Relaxed point defects in KAlNi2O6 (P-31m)

Each is one defect in a periodic cell, named by the atoms that it adds and removes. Nearby atoms may have rearranged, and its site needn't be the most stable one. Unless it was free, the lattice is the bulk crystal's, which may come from another functional.

Co in place of one Ni atom (Al8CoK8Ni15O48, charge +1, atomic moments summing to 1.9 μB), relaxed in HSE06:
80
Lattice="-4.8041 -8.3209 0 -9.6081 0 0 0 0 -13.0076" pbc="T T T"
O -7.973 -8.313 -12.054
O -10.429 -6.919 -12.056
O -8.018 -5.573 -12.057
O -5.579 -4.177 -12.057
O -3.215 -2.76 -12.06
O -8.02 -2.749 -12.052
O -5.609 -1.418 -12.052
O -7.982 -0.001 -12.058
O -5.597 -6.903 -12.044
O -3.236 -5.577 -12.049
O -10.381 -4.168 -12.048
O -0.818 -1.415 -12.05
K -9.604 -8.318 -9.7
K -11.982 -4.134 -9.695
K -7.24 -4.148 -9.696
K -9.599 -0.04 -9.695
O -8.794 -6.911 -7.466
O -3.99 -6.912 -7.467
O -11.196 -5.569 -7.465
O -6.392 -5.569 -7.465
O -8.834 -4.16 -7.465
O -4.029 -4.161 -7.466
O -6.392 -2.751 -7.466
O -1.587 -2.751 -7.466
O -8.794 -1.41 -7.464
O -3.99 -1.409 -7.464
O -6.432 0 -7.466
O -1.627 0 -7.466
Al -4.804 -8.32 -6.505
Ni -12.011 -6.934 -6.505
Ni -7.206 -6.934 -6.505
Ni -9.607 -5.548 -6.505
Ni -4.803 -5.547 -6.505
Al -7.205 -4.161 -6.505
Al -2.403 -4.161 -6.505
Ni -9.609 -2.774 -6.505
Ni -4.804 -2.774 -6.505
Ni -7.205 -1.387 -6.505
Ni -2.401 -1.387 -6.505
Al -4.804 0 -6.505
O -10.421 -6.912 -5.545
O -5.617 -6.912 -5.545
O -8.02 -5.57 -5.543
O -3.216 -5.57 -5.543
O -10.382 -4.16 -5.544
O -5.578 -4.161 -5.543
O -8.02 -2.751 -5.546
O -3.215 -2.752 -5.545
O -5.618 -1.41 -5.544
O -0.814 -1.41 -5.544
O -7.98 0 -5.544
O -3.176 0 -5.544
K -11.972 -4.15 -3.315
K -7.236 -4.135 -3.314
K -9.613 -0.037 -3.314
K -4.799 -0.004 -3.31
O -11.234 -8.315 -0.958
O -8.78 -6.915 -0.957
O -4 -6.908 -0.952
O -6.373 -5.559 -0.963
O -8.838 -4.167 -0.96
O -4.042 -4.182 -0.965
O -6.391 -2.757 -0.953
O -1.59 -2.751 -0.963
O -8.79 -1.416 -0.959
O -3.997 -1.419 -0.955
O -1.625 -0.002 -0.953
O -11.201 -5.57 -0.95
Ni -12 -6.944 -0.002
Ni -7.211 -6.941 -0.001
Ni -9.607 -5.55 -0.001
Co -4.8 -5.549 -0.001
Al -11.99 -4.152 -0.001
Al -7.227 -4.153 0
Ni -9.61 -2.778 -0.002
Ni -4.805 -2.766 -0.001
Ni -7.204 -1.389 -0.002
Ni -2.401 -1.391 -0.002
Al -9.61 -0.028 -0.002
Al -4.801 -0.002 -0.001

Co in place of one Ni atom (Al8CoK8Ni15O48, atomic moments summing to 1 μB), loosely relaxed in HSE06:
80
Lattice="-4.8041 -8.3209 0 -9.6081 0 0 0 0 -13.0076" pbc="T T T"
O -5.586 -4.153 -12.05
O -12.788 -8.319 -12.049
O -7.985 -8.319 -12.049
O -10.423 -6.912 -12.049
O -5.623 -6.918 -12.05
O -12.821 -5.566 -12.049
O -8.024 -5.568 -12.049
O -10.384 -4.156 -12.047
O -3.218 -2.75 -12.048
O -8.024 -2.749 -12.047
O -5.623 -1.405 -12.048
O -0.817 -1.409 -12.048
K -9.606 -8.317 -9.758
K -12.003 -4.162 -9.758
K -7.208 -4.148 -9.758
K -0.007 -0.005 -9.758
O -13.598 -6.913 -7.463
O -8.794 -6.913 -7.463
O -11.198 -5.569 -7.463
O -6.394 -5.569 -7.463
O -8.833 -4.162 -7.463
O -4.029 -4.162 -7.463
O -11.196 -2.752 -7.463
O -6.392 -2.752 -7.463
O -8.796 -1.409 -7.463
O -3.992 -1.409 -7.463
O -6.431 -0.002 -7.463
O -1.627 -0.002 -7.463
Ni -12.009 -6.935 -6.503
Ni -7.205 -6.935 -6.503
Ni -9.609 -5.548 -6.503
Ni -4.805 -5.549 -6.503
Al -7.206 -4.161 -6.503
Al -2.402 -4.161 -6.503
Ni -9.607 -2.774 -6.503
Ni -4.804 -2.774 -6.503
Ni -7.207 -1.388 -6.503
Ni -2.403 -1.388 -6.503
Al -4.804 -0.001 -6.503
Al 0 -0.001 -6.503
O -10.421 -6.914 -5.543
O -5.617 -6.914 -5.543
O -8.021 -5.571 -5.543
O -3.217 -5.57 -5.543
O -10.383 -4.161 -5.543
O -5.579 -4.161 -5.543
O -8.019 -2.753 -5.543
O -3.215 -2.753 -5.543
O -5.619 -1.41 -5.543
O -0.814 -1.41 -5.543
O -7.981 0 -5.543
O -3.177 0 -5.543
K -9.599 -0.005 -3.25
K -7.218 -4.165 -3.25
K -2.404 -4.15 -3.249
K -4.804 0 -3.249
O -13.599 -6.916 -0.96
O -8.799 -6.91 -0.96
O -11.2 -5.567 -0.961
O -6.403 -5.565 -0.959
O -8.838 -4.159 -0.961
O -4.028 -4.154 -0.959
O -6.395 -2.75 -0.961
O -1.589 -2.749 -0.961
O -8.798 -1.408 -0.962
O -3.994 -1.405 -0.961
O -6.433 0 -0.961
O -1.63 0 -0.961
Al -9.611 -8.319 -0.001
Ni -12.011 -6.933 -0.001
Ni -7.209 -6.933 -0.001
Ni -9.613 -5.545 -0.001
Co -4.808 -5.546 -0.001
Al -7.212 -4.157 -0.001
Al -2.402 -4.157 0
Ni -9.61 -2.772 -0.001
Ni -4.807 -2.769 -0.001
Ni -7.211 -1.386 -0.001
Ni -2.406 -1.386 -0.001
Al -0.003 -0.001 -0.001

Co in place of one Ni atom (Al8CoK8Ni15O48, charge -1), loosely relaxed in HSE06:
80
Lattice="-4.8041 -8.3209 0 -9.6081 0 0 0 0 -13.0076" pbc="T T T"
O -8.022 -2.757 -12.05
O -10.405 -6.914 -12.043
O -5.641 -6.943 -12.036
O -12.787 -5.579 -12.033
O -8.021 -5.57 -12.041
O -10.384 -4.158 -12.047
O -5.59 -4.128 -12.033
O -3.212 -2.754 -12.043
O -10.417 -1.413 -12.049
O -5.626 -1.399 -12.041
O -7.981 -0.004 -12.043
O -3.184 -0.016 -12.041
K -4.826 -8.293 -9.825
K -12.022 -4.198 -9.824
K -7.169 -4.154 -9.824
K -4.803 -0.001 -9.817
O -8.794 -6.914 -7.465
O -3.99 -6.913 -7.465
O -11.197 -5.569 -7.462
O -6.393 -5.569 -7.463
O -8.832 -4.161 -7.465
O -4.028 -4.161 -7.465
O -11.197 -2.753 -7.465
O -6.392 -2.753 -7.465
O -8.795 -1.408 -7.463
O -3.991 -1.409 -7.463
O -6.43 -0.001 -7.465
O -1.626 -0.001 -7.464
Ni -12.011 -6.935 -6.505
Ni -7.206 -6.935 -6.505
Ni -9.607 -5.547 -6.505
Ni -4.803 -5.547 -6.505
Al -7.206 -4.161 -6.505
Al -2.402 -4.161 -6.505
Ni -9.609 -2.775 -6.505
Ni -4.804 -2.775 -6.505
Ni -7.205 -1.388 -6.505
Ni -2.401 -1.388 -6.505
Al -9.608 -0.001 -6.505
Al -4.804 -0.001 -6.505
O -10.421 -6.914 -5.547
O -5.616 -6.914 -5.547
O -8.019 -5.57 -5.544
O -3.215 -5.57 -5.544
O -10.384 -4.161 -5.544
O -5.579 -4.161 -5.544
O -8.018 -2.754 -5.546
O -3.214 -2.753 -5.546
O -5.617 -1.409 -5.544
O -0.813 -1.409 -5.544
O -7.981 -0.001 -5.545
O -3.178 0 -5.545
K -14.386 -8.294 -3.185
K -7.193 -4.197 -3.185
K -2.438 -4.156 -3.186
K -4.802 -0.003 -3.193
O -13.574 -6.941 -0.977
O -8.81 -6.913 -0.969
O -11.194 -5.569 -0.967
O -6.429 -5.579 -0.975
O -8.832 -4.159 -0.962
O -4.016 -4.128 -0.978
O -11.192 -2.757 -0.962
O -6.394 -2.753 -0.967
O -8.798 -1.413 -0.961
O -3.982 -1.398 -0.968
O -6.424 -0.016 -0.97
O -1.626 -0.005 -0.968
Al -4.803 -8.303 -0.002
Ni -12.012 -6.935 -0.002
Ni -7.205 -6.936 -0.001
Ni -9.607 -5.548 -0.001
Co -4.803 -5.548 -0.001
Al -7.188 -4.173 -0.001
Al -2.419 -4.173 -0.001
Ni -9.608 -2.777 -0.001
Ni -4.803 -2.78 -0.001
Ni -7.205 -1.389 -0.002
Ni -2.401 -1.39 -0.001
Al -4.804 -0.003 -0.002
